Relaxed point defects in TlNa7Cl8 (Fm-3m)

Each is one defect in a periodic cell, named by the atoms that it adds and removes. Nearby atoms may have rearranged, and its site needn't be the most stable one. Unless it was free, the lattice is the bulk crystal's, which may come from another functional.

Cl in place of one Na atom (Cl33Na27Tl4, charge +1, atomic moments summing to 2.6 μB), relaxed in r2SCAN+rVV10:
64
Lattice="0 11.4152 0 -11.4152 0 0 0 0 11.4152" pbc="T T T"
Tl -11.413 0.001 0
Na -5.701 0 -0.001
Na -2.839 2.846 0
Na -11.412 5.711 0.001
Cl -2.75 5.706 0
Cl -0.002 8.384 0.004
Na -8.568 8.576 -0.001
Na -2.846 8.567 0.01
Cl -5.707 8.663 -0.001
Cl -3.029 11.411 0.005
Cl -5.712 5.704 2.692
Na -8.569 0.001 2.839
Na 0.001 2.845 2.841
Na -5.706 2.854 2.845
Na -8.562 5.708 2.845
Cl -0.007 5.707 2.761
Na -0.009 8.569 2.847
Cl -5.708 11.41 2.76
Na -2.845 11.406 2.848
Cl -8.557 2.858 2.852
Cl -2.855 2.853 2.857
Na -2.868 5.706 2.855
Na -5.709 8.55 2.852
Cl -8.562 8.56 2.855
Cl -2.863 8.552 2.864
Cl -0.002 11.413 3.035
Na -11.409 0.004 5.708
Cl -8.652 0.005 5.704
Cl -5.7 2.698 5.704
Cl -11.411 2.761 5.706
Na -2.851 2.847 5.709
Na -8.55 2.867 5.705
Cl -8.724 5.715 5.7
Cl -5.736 5.689 5.67
Cl -2.734 5.704 5.712
Tl -0.02 5.708 5.708
Na -8.568 8.564 5.706
Na -2.86 8.556 5.712
Cl -5.711 8.689 5.709
Cl -0.006 8.658 5.71
Tl -5.706 11.405 5.707
Cl -2.755 11.409 5.712
Cl -11.406 0.006 8.382
Cl -8.548 2.865 8.55
Na -8.557 5.71 8.547
Na -8.566 0.01 8.568
Na -2.838 0 8.572
Na -11.404 2.847 8.568
Na -5.7 2.855 8.554
Cl -2.849 2.855 8.56
Na -2.848 5.707 8.566
Cl -8.558 8.564 8.557
Na -5.704 8.566 8.562
Cl -2.854 8.559 8.564
Na 0.001 8.575 8.573
Cl -5.701 0.002 8.655
Cl -11.412 5.711 8.656
Cl -5.701 5.709 8.661
Cl -8.377 0.007 11.409
Na -8.564 2.85 11.405
Cl -5.701 2.753 11.406
Cl -11.407 3.035 11.411
Cl -8.66 5.713 11.404
Tl -5.707 5.708 11.387

Cl in place of one Na atom (Cl33Na27Tl4, charge -1, atomic moments summing to 0.8 μB), relaxed in r2SCAN+rVV10:
64
Lattice="0 11.4152 0 -11.4152 0 0 0 0 11.4152" pbc="T T T"
Cl -8.477 0.026 0.023
Na -8.497 2.908 0.001
Na -8.56 8.614 0.023
Tl -5.655 5.704 0.062
Tl -0.019 0.338 0.338
Cl -1.263 2.004 2.006
Cl -11.405 5.751 2.57
Cl -5.652 11.4 2.66
Cl -8.544 2.827 2.826
Na -8.621 5.65 2.838
Na -8.494 0.002 2.908
Na -5.905 2.862 2.86
Na -2.796 5.809 2.876
Na -11.346 8.357 2.86
Cl -8.471 8.499 2.861
Na -5.708 8.562 2.873
Cl -2.85 8.566 2.865
Na -2.742 11.366 2.898
Cl -5.811 5.808 3.046
Cl -11.112 10.885 3.128
Cl -3.396 3.271 3.267
Na -8.62 2.839 5.649
Tl -0.025 5.558 5.557
Tl -5.653 0.065 5.699
Cl -11.406 2.57 5.749
Cl -8.418 5.726 5.723
Na -5.71 5.725 5.723
Cl -5.7 8.437 5.739
Na -8.565 8.546 5.71
Cl -2.617 11.39 5.733
Na -2.797 2.879 5.809
Cl -5.809 3.047 5.806
Cl -3.028 5.808 5.807
Cl -11.395 8.613 5.833
Na -2.812 8.561 5.761
Na -11.347 11.327 5.762
Cl -8.654 11.383 5.795
Na -11.35 2.861 8.354
Cl -5.699 5.743 8.437
Cl -8.471 2.866 8.497
Na -8.564 5.709 8.546
Na -8.561 0.03 8.61
Na -5.708 2.877 8.56
Cl -2.851 2.865 8.565
Cl -11.397 5.834 8.612
Na -2.813 5.763 8.56
Na -11.384 8.615 8.614
Cl -8.531 8.584 8.582
Na -5.71 8.573 8.566
Cl -2.857 8.574 8.571
Cl -11.389 11.413 8.598
Na -2.803 11.403 8.555
Cl -5.707 0.002 8.717
Cl -11.116 3.128 10.883
Na -11.348 5.764 11.326
Cl -2.962 11.288 11.286
Cl -5.652 2.664 11.398
Na -2.741 2.9 11.365
Cl -2.618 5.734 11.388
Cl -8.655 5.796 11.382
Cl -11.39 8.6 11.411
Na -2.802 8.557 11.4
Cl -5.706 8.719 11.414
Na -5.692 11.404 11.401

Cl in place of one Tl atom (Cl33Na28Tl3, charge -2), relaxed in r2SCAN+rVV10:
64
Lattice="0 11.4152 0 -11.4152 0 0 0 0 11.4152" pbc="T T T"
Cl -10.803 0.594 0.64
Na -0.052 2.414 2.445
Na -8.979 11.363 2.449
Cl -0.017 5.859 2.632
Cl -5.557 11.401 2.634
Na -0.043 8.662 2.738
Na -2.75 11.373 2.739
Cl -8.571 2.845 2.845
Na -5.716 2.796 2.786
Na -8.621 5.698 2.783
Na -2.834 5.704 2.8
Na -5.71 8.584 2.799
Cl -2.83 2.862 2.858
Cl -2.892 8.519 2.891
Cl -8.556 8.58 2.856
Cl -5.724 5.691 2.994
Cl -0.208 11.204 3.514
Tl -0.022 5.631 5.617
Tl -5.77 11.393 5.624
Na -8.619 2.797 5.691
Na -2.837 2.798 5.702
Cl -5.723 3.007 5.678
Cl -8.408 5.689 5.678
Na -5.717 5.69 5.678
Cl -3.038 5.69 5.685
Cl -5.723 8.369 5.684
Na -8.611 8.569 5.699
Na -2.841 8.568 5.712
Cl -0.019 2.634 5.838
Cl -8.775 11.39 5.837
Cl -0.01 8.625 5.858
Cl -2.778 11.402 5.866
Na -0.05 11.354 6.026
Cl -5.723 5.692 8.359
Cl -2.893 2.9 8.513
Cl -8.521 8.517 8.513
Cl -2.88 8.531 8.529
Na -5.713 2.803 8.572
Na -0.044 2.785 8.637
Cl -8.557 2.859 8.568
Na -8.61 5.701 8.574
Na -2.842 5.718 8.565
Cl -0.014 5.844 8.626
Na -5.701 8.575 8.565
Na -0.006 8.645 8.643
Na -8.647 11.365 8.644
Cl -5.553 11.405 8.632
Cl -0.007 11.405 8.63
Na -2.748 -0.001 8.658
Cl -0.19 3.484 11.213
Cl -7.921 11.217 11.206
Na -9 2.405 11.362
Cl -5.555 2.645 11.39
Na -2.758 2.788 11.366
Tl -5.785 5.647 11.382
Cl -2.777 5.848 11.396
Cl -8.778 5.86 11.388
Na -0.051 6.018 11.358
Cl -5.556 8.641 11.397
Cl -0.027 8.622 11.382
Na -8.671 8.663 11.369
Na -2.767 8.651 11.41
Na -5.388 11.369 11.36
Cl -2.787 11.407 11.391

Cl in place of one Tl atom (Cl33Na28Tl3, charge -1, atomic moments summing to 0.8 μB), relaxed in r2SCAN+rVV10:
64
Lattice="0 11.4152 0 -11.4152 0 0 0 0 11.4152" pbc="T T T"
Cl -10.467 0.039 1.218
Cl -5.748 -0.001 2.606
Cl -0.02 5.732 2.639
Na -0.007 2.59 2.651
Na -0.015 8.693 2.68
Na -3.051 11.411 2.695
Cl -8.547 2.862 2.841
Na -5.709 2.883 2.798
Cl -2.896 2.865 2.835
Na -8.618 5.709 2.79
Na -2.846 5.705 2.797
Na -5.73 8.515 2.8
Cl -2.926 8.53 2.844
Na -8.446 0.002 2.902
Cl -8.554 8.565 2.85
Cl -5.732 5.7 2.99
Cl -0.549 11.347 3.387
Tl -0.005 5.693 5.648
Cl -8.796 0.002 5.66
Cl -0.005 2.669 5.725
Na -2.851 2.847 5.684
Na -8.582 2.873 5.658
Cl -5.715 3.02 5.668
Cl -8.397 5.713 5.668
Na -5.714 5.708 5.679
Cl -3.035 5.705 5.677
Cl -5.72 8.394 5.678
Na -8.598 8.553 5.702
Na -2.845 8.566 5.702
Tl -5.725 11.412 5.671
Cl -0.008 8.716 5.772
Cl -2.778 11.414 5.882
Na -0.062 11.41 5.977
Cl -5.71 5.71 8.359
Na -8.627 0.013 8.453
Cl -8.545 2.883 8.485
Na -5.706 2.851 8.541
Cl -2.872 2.884 8.523
Na -8.58 5.707 8.548
Cl -8.541 8.545 8.505
Cl -2.877 8.535 8.537
Na -5.705 8.574 8.549
Cl -11.385 0.006 8.633
Cl -5.622 0.005 8.636
Na -0.008 2.797 8.609
Na -2.842 5.707 8.554
Na -0.009 8.626 8.632
Na -2.74 0.001 8.663
Cl -0.005 5.717 8.672
Cl -8.174 0.017 11.055
Na -5.539 0.005 11.329
Cl -0.051 3.042 11.33
Cl -0.042 8.415 11.346
Cl -2.848 0.002 11.401
Na -8.709 2.732 11.359
Cl -5.675 2.694 11.38
Na -2.784 2.794 11.369
Cl -8.751 5.715 11.377
Tl -5.734 5.709 11.377
Cl -2.723 5.712 11.382
Na -0.026 5.726 11.365
Na -2.788 8.623 11.385
Na -8.686 8.705 11.362
Cl -5.689 8.733 11.385

Na in place of one Cl atom (Cl31Na29Tl4, charge +2), relaxed in r2SCAN+rVV10:
64
Lattice="0 11.4152 0 -11.4152 0 0 0 0 11.4152" pbc="T T T"
Cl -11.404 2.9 0.001
Na -8.68 3.148 0.012
Cl -8.766 5.71 0.001
Cl -2.722 5.71 0.001
Na -0.042 5.712 0.006
Na -8.679 8.272 0.011
Cl -11.403 8.52 0.002
Na -2.712 8.497 -0.001
Na -4.693 11.414 0.015
Cl -5.955 0.001 2.464
Cl -0.072 5.709 2.674
Cl -8.649 2.779 2.774
Cl -2.97 2.8 2.799
Cl -8.648 8.639 2.772
Cl -2.97 8.619 2.801
Cl -11.405 0.001 2.887
Na -2.706 0.001 2.92
Na -5.815 2.871 2.866
Na -0.085 2.865 2.864
Na -8.656 5.708 2.906
Na -2.942 5.708 2.872
Na -5.815 8.545 2.867
Na -0.084 8.552 2.865
Cl -5.819 5.708 3.001
Na -8.683 0.001 3.102
Cl -8.767 0 5.684
Tl -5.734 0.001 5.675
Cl -2.724 0.002 5.703
Na -0.045 0.001 5.697
Cl -0.066 2.672 5.706
Na -8.651 2.901 5.709
Na -2.931 2.871 5.706
Cl -5.812 3.002 5.708
Cl -8.482 5.71 5.717
Na -5.787 5.709 5.709
Cl -3.111 5.708 5.707
Tl -0.111 5.709 5.71
Cl -5.815 8.416 5.709
Na -8.653 8.517 5.71
Na -2.933 8.547 5.706
Cl -0.066 8.746 5.706
Na -8.685 0 8.245
Cl -5.815 5.71 8.418
Cl -11.411 0.002 8.509
Na -2.74 0.001 8.49
Na -5.797 2.866 8.545
Na -8.648 5.708 8.525
Na -2.928 5.707 8.545
Na -5.795 8.552 8.545
Cl -2.956 2.812 8.612
Na -0.08 2.863 8.551
Cl -2.955 8.606 8.61
Na -0.081 8.555 8.551
Cl -8.64 2.748 8.66
Cl -0.057 5.709 8.749
Cl -8.64 8.669 8.662
Cl -5.894 0 8.898
Na -7.284 0.002 11.327
Tl -10.698 0.001 11.397
Cl -2.177 0.002 11.41
Cl -5.939 2.486 11.405
Na -2.711 2.92 11.414
Tl -5.722 5.707 11.414
Cl -5.936 8.93 11.404

Na in place of one Cl atom (Cl31Na29Tl4, charge +4), relaxed in r2SCAN+rVV10:
64
Lattice="0 11.4152 0 -11.4152 0 0 0 0 11.4152" pbc="T T T"
Cl -3.051 0.008 0.016
Cl -5.753 2.665 0.047
Na -11.401 5.667 0.034
Na -2.795 8.506 0.018
Cl -5.722 8.775 0.026
Cl -8.362 0.084 0.076
Cl -2.629 5.628 0.084
Cl -11.324 8.316 0.091
Cl -11.249 2.902 0.182
Cl -8.623 5.469 0.224
Na -9.531 3.738 1.93
Na -5.566 2.921 2.778
Cl -11.228 5.487 2.803
Na -5.644 8.526 2.791
Na -8.622 11.25 2.794
Na -2.826 11.354 2.786
Cl -3.018 2.799 2.907
Na -2.852 5.71 2.871
Cl -2.844 8.559 2.894
Na -0.002 8.56 2.874
Cl -8.514 8.695 2.903
Cl -11.34 0.07 3.048
Cl -5.78 0.072 3.043
Na -0.517 2.691 3.019
Cl -5.759 5.651 3.047
Na -8.4 6.183 2.989
Cl -8.371 0.071 5.635
Cl -5.783 2.664 5.63
Cl -8.365 5.639 5.635
Tl -5.717 0.014 5.694
Cl -3.085 0.025 5.683
Cl -11.354 2.665 5.651
Na -5.692 5.714 5.719
Cl -3.059 5.692 5.698
Cl -11.393 8.774 5.696
Cl -5.728 8.795 5.684
Na -0.001 11.409 5.729
Na -2.836 2.922 5.769
Tl -0.04 5.75 5.833
Na -8.626 8.523 5.769
Na -2.778 8.495 5.753
Na -8.628 2.918 5.859
Cl -5.727 0.024 8.325
Cl -11.392 0.01 8.361
Cl -8.51 2.801 8.407
Cl -5.721 5.682 8.351
Cl -2.847 2.814 8.562
Na -0.004 2.835 8.565
Na -5.64 2.917 8.578
Na -8.547 5.711 8.554
Na -2.794 5.691 8.618
Na -11.399 8.503 8.622
Na -5.659 8.485 8.636
Cl -8.519 8.556 8.57
Cl -2.844 8.553 8.571
Na -8.625 11.355 8.594
Na -2.776 11.37 8.628
Cl -11.326 5.624 8.799
Na -8.391 2.721 10.915
Na -2.852 2.837 11.41
Tl -5.594 5.754 11.374
Na -8.545 8.566 11.414
Tl -0.036 11.285 11.379
Na -5.683 11.41 11.411

Na in place of one Cl atom (Cl31Na29Tl4, charge -2, atomic moments summing to 0.7 μB), relaxed in r2SCAN+rVV10:
64
Lattice="0 11.4152 0 -11.4152 0 0 0 0 11.4152" pbc="T T T"
Cl -5.594 2.922 0.037
Na -2.828 2.853 0.024
Cl -8.888 5.479 0.039
Na -0.183 5.499 0.034
Cl -2.895 5.66 0.021
Cl -5.463 8.884 0.011
Cl -2.819 0.107 0.078
Na -2.817 8.767 0.052
Na -5.482 0.272 0.215
Cl -0.349 8.059 0.185
Na -9.138 8.158 0.404
Na -8.634 0.008 2.644
Na -0.005 2.739 2.717
Cl -0.041 5.608 2.742
Na -2.838 0.053 2.848
Na -2.854 5.741 2.848
Na -0.061 8.743 2.83
Cl -5.625 0.05 2.863
Cl -8.539 2.907 2.924
Na -5.711 2.91 2.87
Cl -2.902 2.922 2.904
Na -8.616 5.615 2.907
Na -5.729 8.621 2.853
Cl -2.903 8.568 2.921
Cl -0.183 0.049 3.037
Cl -5.709 5.741 3.019
Cl -8.582 8.357 3.052
Cl -8.882 0.045 5.563
Na -0.171 0.075 5.618
Na -8.615 2.908 5.622
Cl -2.871 0.041 5.7
Cl -0.053 2.782 5.659
Na -2.866 2.89 5.709
Cl -5.709 3.05 5.713
Cl -8.367 5.715 5.704
Na -5.702 5.731 5.706
Tl -11.407 5.795 5.743
Cl -3.019 5.756 5.72
Cl -5.651 8.411 5.666
Na -8.615 8.57 5.731
Na -2.81 8.626 5.714
Cl -0.019 8.809 5.743
Tl -5.859 0.033 5.842
Cl -0.285 0.208 8.2
Na -9.066 0.412 8.287
Cl -8.591 3.064 8.347
Cl -5.651 5.698 8.385
Cl -8.328 8.407 8.4
Na -5.511 8.491 8.445
Cl -2.926 2.94 8.531
Na -5.747 2.853 8.619
Na -0.1 2.903 8.632
Na -8.615 5.733 8.563
Na -2.831 5.759 8.623
Cl -2.785 8.578 8.556
Na -2.823 0.058 8.703
Cl -0.027 5.752 8.763
Cl -5.483 11.399 8.835
Na -11.308 8.93 8.967
Na -7.456 10.207 10.252
Tl -9.983 11.118 11.289
Na -8.621 2.547 11.368
Cl -0.162 2.924 11.384
Tl -5.873 5.881 11.406

Na in place of one Cl atom (Cl31Na29Tl4, charge -4), relaxed in r2SCAN+rVV10:
64
Lattice="0 11.4152 0 -11.4152 0 0 0 0 11.4152" pbc="T T T"
Tl -6.109 6.627 0.249
Tl -9.166 10.963 0.446
Na -6.645 10.078 1.333
Cl -5.053 0.581 2.161
Na -11.238 9.261 2.152
Cl -0.196 5.381 2.492
Na -2.649 0.057 2.669
Na -0.051 2.746 2.672
Na -5.724 3.02 2.741
Na -8.842 5.476 2.661
Na -2.897 5.821 2.733
Cl -2.602 8.629 2.783
Cl -2.838 3.044 2.869
Cl -8.599 2.914 3.105
Cl -5.761 5.633 3.11
Na -8.988 0.177 3.344
Cl -0.209 0.218 3.387
Na -6.889 8.05 3.37
Cl -9.489 7.826 3.584
Tl -6.111 11.169 4.798
Tl -11.341 5.955 5.457
Cl -5.708 2.951 5.646
Cl -3.016 5.77 5.642
Na -2.896 8.681 5.596
Cl -2.882 0.067 5.697
Na -2.899 2.856 5.65
Cl -0.059 2.842 5.814
Na -8.609 2.852 5.85
Na -5.692 5.618 5.798
Cl -5.757 8.304 5.784
Cl -8.35 5.534 5.882
Na -8.848 8.751 5.936
Na -0.203 0.152 6.009
Cl -0.196 8.917 6.028
Cl -8.911 0.095 6.135
Cl -5.644 0.179 8.259
Na -5.723 2.968 8.446
Cl -2.836 8.544 8.371
Na -5.734 8.675 8.399
Na -2.853 0.007 8.49
Cl -2.888 2.943 8.471
Cl -5.71 5.766 8.466
Cl -8.6 8.309 8.497
Cl -0.085 0.067 8.644
Na -0.022 2.789 8.626
Cl -8.563 2.864 8.551
Na -8.61 5.566 8.56
Cl -0.057 5.6 8.568
Na -2.9 5.766 8.56
Na -0.04 8.737 8.664
Na -8.491 0.01 8.868
Cl -5.051 9.259 10.835
Na -5.44 0.512 10.908
Cl -2.61 0.181 11.235
Cl -5.642 3.158 11.24
Cl -0.206 8.03 11.195
Na -8.985 8.071 11.229
Cl -0.084 2.769 11.346
Cl -8.907 5.281 11.317
Na -0.198 5.406 11.255
Cl -2.878 5.716 11.347
Na -8.492 2.547 11.412
Na -2.853 2.926 11.406
Na -2.651 8.731 11.36

Na in place of one Cl atom (Cl31Na29Tl4, charge +1, atomic moments summing to 0.3 μB), relaxed in r2SCAN+rVV10:
64
Lattice="0 11.4152 0 -11.4152 0 0 0 0 11.4152" pbc="T T T"
Na -4.881 0.001 0.016
Na -2.742 2.869 -0.001
Na -8.694 3.079 0.002
Tl -5.723 5.709 -0.001
Na -0.036 5.707 0
Na -8.699 8.334 0.002
Cl -0.01 8.433 -0.001
Na -2.742 8.549 -0.001
Cl -5.882 0.002 2.541
Cl -0.067 5.709 2.682
Cl -8.627 2.841 2.833
Cl -2.946 2.832 2.828
Cl -8.63 8.578 2.831
Cl -2.949 8.587 2.827
Na -2.742 0.001 2.865
Na -5.786 2.866 2.863
Na -0.075 2.854 2.853
Na -8.642 5.708 2.899
Na -2.921 5.709 2.867
Na -5.791 8.552 2.863
Na -0.075 8.563 2.853
Na -8.691 0.001 3.049
Cl -0.009 0.001 2.974
Cl -5.792 5.709 3.005
Cl -8.755 0.001 5.688
Tl -5.727 0.002 5.703
Cl -2.729 0.002 5.705
Na -0.038 0.001 5.702
Cl -0.065 2.684 5.706
Na -8.639 2.898 5.707
Na -2.917 2.871 5.705
Cl -5.788 3.009 5.704
Cl -8.467 5.71 5.708
Na -5.785 5.708 5.706
Cl -3.103 5.709 5.705
Tl -0.09 5.709 5.708
Cl -5.791 8.41 5.705
Na -8.639 8.521 5.707
Na -2.92 8.548 5.705
Cl -0.065 8.734 5.706
Na -8.692 0.001 8.315
Cl -0.004 0.002 8.429
Cl -5.787 5.71 8.407
Na -2.74 0.001 8.545
Na -5.773 2.87 8.545
Na -8.635 5.707 8.519
Na -2.916 5.709 8.544
Na -5.776 8.549 8.545
Cl -8.62 2.831 8.58
Cl -2.94 2.835 8.581
Na -0.074 2.854 8.561
Cl -8.623 8.588 8.581
Cl -2.942 8.585 8.582
Na -0.074 8.563 8.561
Cl -0.061 5.708 8.733
Cl -5.867 0.001 8.873
Na -7.384 0.001 11.351
Cl -2.447 0.004 11.406
Cl -5.872 2.543 11.412
Cl -0.006 2.979 11.413
Cl -8.752 5.707 11.414
Cl -2.728 5.709 11.413
Cl -5.883 8.877 11.411
Tl -10.728 11.414 11.41

Na in place of one Cl atom (Cl31Na29Tl4, charge +3, atomic moments summing to 0.8 μB), relaxed in r2SCAN+rVV10:
64
Lattice="0 11.4152 0 -11.4152 0 0 0 0 11.4152" pbc="T T T"
Cl -3.04 0.006 0.024
Na -11.391 5.668 0.035
Na -2.805 8.516 0.01
Cl -5.718 8.762 0.033
Cl -8.385 0.087 0.089
Cl -5.754 2.686 0.052
Cl -2.618 5.632 0.081
Cl -11.322 8.308 0.09
Cl -11.247 2.91 0.183
Cl -8.63 5.446 0.236
Na -9.527 3.714 1.932
Na -5.565 2.888 2.81
Cl -11.219 5.47 2.791
Na -5.645 8.571 2.823
Na -8.57 11.246 2.845
Na -2.888 11.352 2.81
Cl -5.788 0.081 2.868
Cl -3.014 2.834 2.873
Na -2.899 5.716 2.878
Cl -2.831 8.544 2.874
Na -0.006 8.609 2.882
Cl -8.544 8.686 2.872
Cl -11.329 0.085 3.027
Na -0.536 2.687 3.047
Cl -5.767 5.647 3.022
Na -8.392 6.189 3.003
Cl -8.543 0.075 5.63
Cl -5.792 2.841 5.619
Cl -8.388 5.629 5.629
Cl -2.859 0.018 5.689
Cl -11.345 2.686 5.653
Na -5.698 5.719 5.711
Cl -3.046 5.684 5.7
Na -2.8 8.511 5.741
Cl -5.721 8.57 5.692
Cl -11.384 8.757 5.698
Tl -5.679 11.393 5.731
Na -0.005 11.411 5.723
Na -2.892 2.898 5.773
Tl -0.038 5.747 5.83
Na -8.592 8.57 5.769
Na -8.579 2.867 5.858
Cl -11.386 0.007 8.374
Cl -8.543 2.833 8.415
Cl -5.717 5.677 8.363
Na -0.008 2.829 8.545
Na -5.641 2.893 8.535
Na -8.533 5.714 8.51
Na -8.596 11.353 8.544
Cl -5.722 0.018 8.554
Cl -2.833 2.836 8.578
Na -2.806 5.698 8.607
Na -11.405 8.514 8.61
Cl -8.538 8.541 8.584
Na -5.672 8.51 8.613
Cl -2.829 8.538 8.586
Na -2.801 11.384 8.612
Cl -11.326 5.628 8.806
Na -8.376 2.69 10.904
Na -2.869 2.833 11.406
Tl -5.593 5.751 11.371
Na -8.533 8.614 11.409
Tl -0.034 11.281 11.38
Na -5.689 11.414 11.408

Na in place of one Cl atom (Cl31Na29Tl4, charge -1, atomic moments summing to 0.3 μB), relaxed in r2SCAN+rVV10:
64
Lattice="0 11.4152 0 -11.4152 0 0 0 0 11.4152" pbc="T T T"
Na -2.773 2.9 0.021
Cl -5.607 2.977 0.029
Cl -2.846 5.713 0
Tl -5.823 5.955 0.023
Na -2.809 8.721 0.008
Cl -2.727 0.13 0.06
Cl -0.065 3 0.063
Cl -5.512 8.994 0.052
Na -5.3 0.359 0.28
Na -9.049 8.168 0.323
Cl -0.042 5.745 2.674
Na -0.041 8.73 2.731
Na -8.55 11.352 2.713
Na -0.038 2.834 2.823
Na -2.874 5.736 2.845
Cl -5.596 0.079 2.889
Na -2.743 0.059 2.852
Cl -8.563 2.884 2.894
Na -5.718 2.918 2.869
Cl -2.884 2.925 2.906
Na -8.607 5.598 2.897
Na -5.739 8.637 2.871
Cl -2.876 8.575 2.891
Cl -0.041 0.096 3.047
Cl -5.716 5.738 3.02
Cl -8.565 8.345 3.029
Na -8.614 2.877 5.62
Cl -8.789 11.392 5.569
Cl -2.789 0.004 5.712
Cl -0.042 2.695 5.746
Na -2.876 2.859 5.709
Cl -5.724 3.039 5.707
Cl -8.424 5.721 5.726
Na -5.746 5.735 5.71
Cl -3.046 5.721 5.716
Tl -0.041 5.7 5.686
Cl -5.746 8.43 5.723
Na -2.884 8.571 5.696
Cl -0.036 8.705 5.703
Na -0.106 11.413 5.653
Na -8.614 8.56 5.75
Tl -5.766 0.041 5.869
Na -8.946 0.282 8.231
Cl -0.167 11.329 8.278
Cl -8.57 2.994 8.355
Cl -5.74 5.733 8.409
Cl -2.895 2.879 8.533
Na -8.619 5.724 8.534
Na -5.638 8.548 8.54
Cl -2.911 8.535 8.513
Na -5.755 2.921 8.592
Na -2.907 5.69 8.571
Cl -8.503 8.613 8.625
Na -0.081 8.569 8.566
Na -2.819 0.013 8.651
Na -0.034 2.735 8.696
Cl -0.057 5.671 8.675
Cl -5.612 0.054 8.926
Na -7.542 10.467 10.574
Cl -0.236 8.197 11.293
Na -8.544 2.654 11.363
Cl -8.83 5.524 11.394
Na -0.146 5.595 11.393
Tl -10.444 11.279 11.385

Na in place of one Cl atom (Cl31Na29Tl4, charge -3, atomic moments summing to 0.3 μB), loosely relaxed in r2SCAN+rVV10:
64
Lattice="0 11.4152 0 -11.4152 0 0 0 0 11.4152" pbc="T T T"
Tl -9.152 11.12 0.083
Cl -4.959 8.948 0.472
Na -7.261 9.607 1.466
Na -11.061 9.341 2.047
Na -0.11 2.898 2.634
Cl -0.048 5.626 2.553
Cl -5.578 0.115 2.684
Na -2.883 0.072 2.729
Na -5.755 2.907 2.733
Na -8.633 5.64 2.71
Na -2.797 5.735 2.729
Cl -2.947 2.931 2.865
Na -9.036 0.377 3.024
Cl -8.594 3.003 2.975
Cl -2.526 8.596 2.973
Cl -5.522 5.612 3.066
Cl -0.323 0.308 3.163
Na -5.2 8.306 3.21
Cl -7.977 8.098 3.37
Tl -11.393 5.898 5.547
Cl -2.929 0.082 5.736
Na -8.664 2.904 5.715
Na -2.921 2.921 5.688
Cl -5.737 2.962 5.702
Cl -8.399 5.583 5.734
Na -5.724 5.692 5.735
Cl -2.999 5.732 5.72
Na -8.799 8.727 5.675
Cl -0.104 8.91 5.749
Tl -5.919 11.354 5.653
Cl -8.963 0.13 5.772
Na -0.251 0.171 5.785
Cl -0.117 2.871 5.752
Na -2.785 8.63 5.779
Cl -5.492 8.376 5.941
Cl -8.757 8.346 8.197
Cl -0.223 0.078 8.419
Cl -8.606 2.883 8.413
Cl -5.753 5.671 8.427
Cl -2.971 2.923 8.489
Na -8.665 5.594 8.453
Cl -0.16 5.61 8.545
Na -0.108 8.741 8.49
Na -8.741 0.024 8.578
Cl -5.615 0.055 8.605
Na -2.886 0.066 8.617
Na -0.089 2.789 8.626
Na -5.773 2.9 8.563
Na -2.973 5.76 8.575
Cl -2.92 8.6 8.567
Na -5.84 8.641 8.836
Na -9.005 8.1 10.824
Cl -0.183 8.116 11.102
Na -5.681 0.192 11.276
Na -8.717 2.648 11.291
Cl -5.755 2.868 11.348
Cl -0.283 2.864 11.336
Cl -9.055 5.319 11.259
Na -0.301 5.494 11.275
Na -2.55 8.853 11.346
Cl -2.878 0.199 11.368
Na -2.985 2.914 11.357
Cl -2.952 5.717 11.354
Tl -6.194 6.244 11.399

Tl in place of one Cl atom (Cl31Na28Tl5, charge +2), loosely relaxed in r2SCAN+rVV10:
64
Lattice="0 11.4152 0 -11.4152 0 0 0 0 11.4152" pbc="T T T"
Na -4.752 0 0.008
Na -2.747 2.93 0.001
Na -8.688 3.149 0
Na -8.689 8.268 0
Na -2.748 8.491 0
Cl -5.856 0.005 2.537
Cl -8.604 2.753 2.744
Cl -0.033 5.711 2.673
Cl -8.605 8.669 2.74
Cl -2.938 2.817 2.812
Cl -2.942 8.604 2.813
Na -2.747 0 2.924
Cl -0.006 0.002 2.942
Na -5.76 2.906 2.889
Na -0.067 2.871 2.862
Na -8.624 5.71 2.888
Na -2.911 5.708 2.869
Na -5.761 8.527 2.902
Na -0.071 8.552 2.863
Cl -5.794 5.714 3.001
Na -8.681 0 3.123
Cl -8.747 0.001 5.689
Tl -5.703 0.006 5.7
Cl -2.716 0.003 5.703
Na -0.032 0.001 5.706
Cl -0.03 2.678 5.705
Na -8.625 2.896 5.704
Na -2.91 2.876 5.708
Cl -5.793 3.007 5.704
Cl -8.452 5.713 5.708
Na -5.752 5.71 5.706
Cl -3.086 5.711 5.703
Tl -0.075 5.71 5.705
Cl -5.794 8.416 5.707
Na -8.623 8.531 5.706
Na -2.91 8.546 5.706
Cl -0.031 8.741 5.705
Na -8.691 0.002 8.251
Cl -5.794 5.715 8.41
Na -2.751 0 8.486
Cl -0.005 0.001 8.463
Na -5.756 2.905 8.516
Na -0.065 2.868 8.545
Na -8.624 5.71 8.524
Na -2.91 5.707 8.538
Na -5.758 8.528 8.51
Na -0.07 8.552 8.545
Cl -2.935 2.82 8.596
Cl -2.937 8.599 8.596
Cl -8.599 2.741 8.671
Cl -0.029 5.711 8.737
Cl -8.602 8.683 8.677
Cl -5.831 0.004 8.863
Cl -2.294 0.003 11.407
Cl -5.835 2.547 11.41
Cl -0.005 2.948 11.411
Cl -8.75 5.708 11.411
Tl -5.702 5.71 11.414
Cl -2.719 5.71 11.411
Na -0.034 5.709 11.413
Cl -0.007 8.468 11.413
Cl -5.841 8.875 11.41
Tl -10.928 11.413 11.412
Tl -7.571 11.413 11.377
